Relaxed structures: R32 Ni3S2(10-11) on Fm-3m Li2O(111)

5 cells of Ni3S2(10-11) on 9 of Li2O(111), with [1-210] along [1-21]; the film is strained by +1.7% and −1.2% in the plane and +0.0% along its normal. The learned potential PET-MAD placed the film on the substrate, for up to three pairs of terminations. DFT then relaxed up to 6 Å on each side of the interface, with the rest of the substrate held and the rest of the film rigid, and the same atoms of each slab alone.

The interface (126 Li, 45 Ni, 63 O and 30 S atoms), relaxed in r2SCAN+rVV10:
264
Lattice="0 5.5906 0 -14.5248 -2.7953 0 0 0 43.2" pbc="T T F"
Li -14.523 -0.934 6.997
Li -11.295 -0.934 6.997
Li -8.067 -0.934 6.997
Li -12.909 1.861 6.997
Li -9.681 1.861 6.997
Li -6.454 1.861 6.997
Li -3.226 1.861 6.997
Li -4.84 4.657 6.997
Li -1.612 4.657 6.997
O -12.908 -0.001 7.625
O -9.681 -0.001 7.625
O -6.453 -0.001 7.625
O -3.225 -0.001 7.625
O -14.522 2.794 7.625
O -11.295 2.794 7.625
O -8.067 2.794 7.625
O -4.839 2.794 7.625
O -1.611 2.794 7.625
Li -12.907 -1.863 8.283
Li -14.52 0.932 8.283
Li -11.293 0.932 8.283
Li -8.065 0.932 8.283
Li -4.837 0.932 8.283
Li -1.61 0.932 8.283
Li -9.679 3.727 8.283
Li -6.451 3.727 8.283
Li -3.223 3.727 8.283
Li -12.911 -0.002 9.595
Li -9.683 -0.002 9.595
Li -6.455 -0.002 9.595
Li -3.227 -0.002 9.595
Li -11.297 2.793 9.595
Li -8.069 2.793 9.595
Li -4.841 2.793 9.595
Li -1.613 2.793 9.595
Li 0 5.588 9.595
O -12.906 -1.864 10.252
O -14.52 0.931 10.252
O -11.292 0.931 10.252
O -8.065 0.931 10.252
O -4.837 0.931 10.252
O -1.609 0.931 10.252
O -9.678 3.727 10.252
O -6.451 3.726 10.252
O -3.223 3.727 10.252
Li -11.296 -0.934 10.899
Li -8.068 -0.934 10.899
Li -12.91 1.862 10.899
Li -9.682 1.862 10.899
Li -6.454 1.862 10.899
Li -3.227 1.862 10.899
Li 0.001 1.862 10.899
Li -4.84 4.657 10.899
Li -1.613 4.657 10.899
Li -12.911 -1.863 12.204
Li -9.683 -1.864 12.204
Li -11.297 0.932 12.204
Li -8.069 0.932 12.204
Li -4.842 0.932 12.204
Li -1.614 0.932 12.204
Li -6.455 3.727 12.204
Li -3.228 3.727 12.204
Li 0 3.727 12.204
O -11.297 -0.932 12.863
O -8.069 -0.932 12.863
O -4.842 -0.932 12.863
O -12.911 1.863 12.863
O -9.683 1.863 12.863
O -6.455 1.864 12.863
O -3.228 1.863 12.863
O 0 1.864 12.863
O -1.614 4.659 12.863
Li -12.911 0 13.522
Li -9.683 0 13.522
Li -6.455 0 13.522
Li -3.228 0 13.522
Li 0 0 13.522
Li -11.297 2.795 13.522
Li -8.069 2.795 13.522
Li -4.842 2.795 13.522
Li -1.614 2.795 13.522
Li -11.297 -0.932 14.84
Li -8.069 -0.932 14.84
Li -4.842 -0.932 14.84
Li -12.911 1.863 14.84
Li -9.683 1.863 14.84
Li -6.455 1.864 14.84
Li -3.228 1.863 14.84
Li 0 1.864 14.84
Li -1.614 4.659 14.84
O -12.911 0 15.498
O -9.683 0 15.498
O -6.455 0 15.498
O -3.228 0 15.498
O 0 0 15.498
O -11.297 2.795 15.498
O -8.069 2.795 15.498
O -4.842 2.795 15.498
O -1.614 2.795 15.498
Li -12.911 -1.863 16.157
Li -9.683 -1.864 16.157
Li -11.297 0.932 16.157
Li -8.069 0.932 16.157
Li -4.842 0.932 16.157
Li -1.614 0.932 16.157
Li -6.455 3.727 16.157
Li -3.228 3.727 16.157
Li 0 3.727 16.157
Li -12.911 0 17.475
Li -9.683 0 17.475
Li -6.455 0 17.475
Li -3.228 0 17.475
Li 0 0 17.475
Li -11.297 2.795 17.475
Li -8.069 2.795 17.475
Li -4.842 2.795 17.475
Li -1.614 2.795 17.475
O -12.911 -1.863 18.134
O -9.683 -1.864 18.134
O -11.297 0.932 18.134
O -8.069 0.932 18.134
O -4.842 0.932 18.134
O -1.614 0.932 18.134
O -6.455 3.727 18.134
O -3.228 3.727 18.134
O 0 3.727 18.134
Li -11.297 -0.932 18.793
Li -8.069 -0.932 18.793
Li -4.842 -0.932 18.793
Li -12.911 1.863 18.793
Li -9.683 1.863 18.793
Li -6.455 1.864 18.793
Li -3.228 1.863 18.793
Li 0 1.864 18.793
Li -1.614 4.659 18.793
Li -12.927 -1.851 20.103
Li -9.661 -1.857 20.103
Li -14.522 0.925 20.115
Li -11.302 0.909 20.105
Li -8.064 0.924 20.111
Li -4.84 0.901 20.096
Li -1.609 0.921 20.108
Li -6.479 3.745 20.099
Li -3.205 3.744 20.096
O -14.515 -0.929 20.745
O -8.062 -0.923 20.722
O -1.612 4.663 20.725
O -11.307 -0.961 20.784
O -12.877 1.857 20.797
O -9.706 1.875 20.761
O -6.426 1.867 20.772
O -3.263 1.867 20.767
O -4.84 4.629 20.78
Li -11.297 2.791 21.315
Li -4.844 2.789 21.268
Li -9.701 0.006 21.41
Li -6.427 0.012 21.439
Li -3.24 0.007 21.43
Li -14.5 2.787 21.422
Li -8.056 2.772 21.417
Li -1.635 2.778 21.4
Li -12.897 -0.005 21.452
Li -14.515 -0.917 22.717
Li -8.05 -0.922 22.653
Li -1.624 4.649 22.671
Li -11.29 -0.959 22.832
Li -9.7 1.87 22.789
Li -6.41 1.872 22.848
Li -3.265 1.864 22.829
Li -4.839 4.616 22.829
Li -12.902 1.834 22.862
O -9.672 0.006 23.289
O -3.205 -0.015 23.349
O -14.523 2.792 23.326
O -8.06 2.815 23.297
O -1.634 2.81 23.285
O -6.457 -0.024 23.37
O -12.922 -0.037 23.457
O -11.216 2.791 23.824
Li -1.571 0.945 23.938
O -4.857 2.748 23.881
Li -8.086 0.955 23.963
Li -9.509 -1.799 24.064
Li -0.102 3.763 24.059
Li -13.034 -1.87 24.201
Li -11.244 0.782 24.23
Li -4.831 0.762 24.228
Li -3.095 3.748 24.178
Li -6.612 3.787 24.179
Ni -11.073 2.829 25.898
Ni -5.046 2.727 25.976
S -10.021 -0.781 26.233
S -13.053 1.926 26.23
S -7.167 1.945 26.185
S -1.292 1.982 26.218
S -4.226 -0.803 26.258
Ni -13.737 -0.114 26.279
Ni -7.959 -0.061 26.343
Ni -2.175 -0.004 26.333
Ni -11.544 0.531 27.14
Ni -8.689 3.306 27.136
Ni -2.83 3.321 27.139
Ni -14.467 -2.284 27.23
Ni -5.743 0.517 27.164
S -10.165 1.994 28.11
S -4.349 2 28.099
S -13.01 -0.85 28.204
S -7.218 -0.866 28.201
Ni -12.266 2.666 28.172
Ni -6.475 2.655 28.17
S -1.423 4.744 28.206
Ni -9.428 -0.124 28.287
Ni -3.622 -0.119 28.286
Ni -0.688 2.66 28.268
S -10.065 -0.844 30.235
Ni -13.698 -0.131 30.186
Ni -7.888 -0.134 30.182
Ni -2.09 -0.13 30.19
S -12.954 1.956 30.204
S -7.15 1.956 30.198
S -1.351 1.953 30.228
Ni -10.805 2.664 30.165
Ni -5 2.665 30.161
S -4.258 4.744 30.236
Ni -14.437 -2.28 31.203
Ni -11.532 0.515 31.203
Ni -5.722 0.515 31.203
Ni -8.627 3.311 31.203
Ni -2.817 3.311 31.203
S -12.998 -0.843 32.18
S -7.188 -0.843 32.18
Ni -9.356 -0.134 32.223
Ni -3.546 -0.134 32.223
S -10.093 1.952 32.18
S -4.283 1.952 32.18
Ni -12.261 2.661 32.223
Ni -6.451 2.661 32.223
Ni -0.641 2.661 32.223
S -1.378 4.747 32.18
S -10.035 -0.827 34.218
Ni -13.637 -0.14 34.157
Ni -7.827 -0.14 34.157
Ni -2.017 -0.14 34.157
S -12.94 1.968 34.218
S -7.13 1.968 34.218
S -1.32 1.968 34.218
Ni -10.732 2.656 34.157
Ni -4.922 2.656 34.157
S -4.225 4.763 34.218
Ni -14.438 -2.249 35.252
Ni -11.533 0.546 35.252
Ni -5.723 0.546 35.252
Ni -8.628 3.341 35.252
Ni -2.818 3.341 35.252
Ni -9.29 0.027 36.099
Ni -3.48 0.027 36.099
Ni -12.195 2.823 36.099
Ni -6.385 2.823 36.099
Ni -0.575 2.823 36.099
S -13.063 -0.789 36.245
S -7.253 -0.789 36.245
S -10.158 2.006 36.245
S -4.348 2.006 36.245
S -1.444 4.801 36.245

The strained slab of R32 Ni3S2(10-11) alone (45 Ni and 30 S atoms), relaxed in r2SCAN+rVV10:
75
Lattice="0 5.5906 0 -14.5248 -2.7953 0 0 0 24" pbc="T T F"
S -9.978 -0.811 6.941
S -12.883 1.985 6.941
S -7.073 1.985 6.941
S -1.263 1.985 6.942
S -4.168 4.78 6.941
Ni -13.747 -0.005 7.097
Ni -7.937 -0.005 7.097
Ni -2.127 -0.004 7.097
Ni -10.842 2.791 7.097
Ni -5.032 2.791 7.097
Ni -14.41 -2.276 7.957
Ni -11.505 0.52 7.957
Ni -5.695 0.52 7.956
Ni -8.601 3.315 7.957
Ni -2.791 3.315 7.957
S -12.991 -0.852 8.975
S -7.181 -0.852 8.975
Ni -9.384 -0.155 9.041
Ni -3.575 -0.155 9.041
S -10.086 1.943 8.975
S -4.276 1.944 8.975
Ni -12.289 2.64 9.041
Ni -6.479 2.64 9.041
Ni -0.67 2.64 9.041
S -1.371 4.739 8.975
S -10.03 -0.862 11.017
Ni -13.675 -0.154 10.977
Ni -7.865 -0.154 10.977
Ni -2.055 -0.154 10.977
S -12.935 1.933 11.017
S -7.126 1.933 11.017
S -1.316 1.933 11.017
Ni -10.77 2.641 10.977
Ni -4.96 2.641 10.977
S -4.221 4.728 11.017
Ni -14.406 -2.301 12.002
Ni -11.501 0.494 12.002
Ni -5.691 0.494 12.002
Ni -8.597 3.289 12.002
Ni -2.787 3.289 12.002
S -12.968 -0.865 12.98
S -7.158 -0.865 12.98
Ni -9.326 -0.156 13.023
Ni -3.516 -0.156 13.023
S -10.063 1.931 12.98
S -4.253 1.931 12.98
Ni -12.231 2.64 13.023
Ni -6.421 2.64 13.023
Ni -0.611 2.64 13.023
S -1.348 4.726 12.98
S -10.004 -0.849 15.018
Ni -13.607 -0.161 14.956
Ni -7.797 -0.161 14.956
Ni -1.987 -0.161 14.956
S -12.909 1.946 15.018
S -7.099 1.947 15.018
S -1.29 1.946 15.018
Ni -10.702 2.634 14.956
Ni -4.892 2.634 14.956
S -4.194 4.742 15.018
Ni -14.407 -2.271 16.051
Ni -11.503 0.525 16.051
Ni -5.693 0.525 16.051
Ni -8.598 3.32 16.051
Ni -2.788 3.32 16.051
Ni -9.259 0.006 16.899
Ni -3.45 0.006 16.899
Ni -12.164 2.801 16.899
Ni -6.354 2.801 16.899
Ni -0.544 2.801 16.899
S -13.033 -0.811 17.045
S -7.223 -0.811 17.045
S -10.128 1.985 17.045
S -4.318 1.985 17.045
S -1.413 4.78 17.045
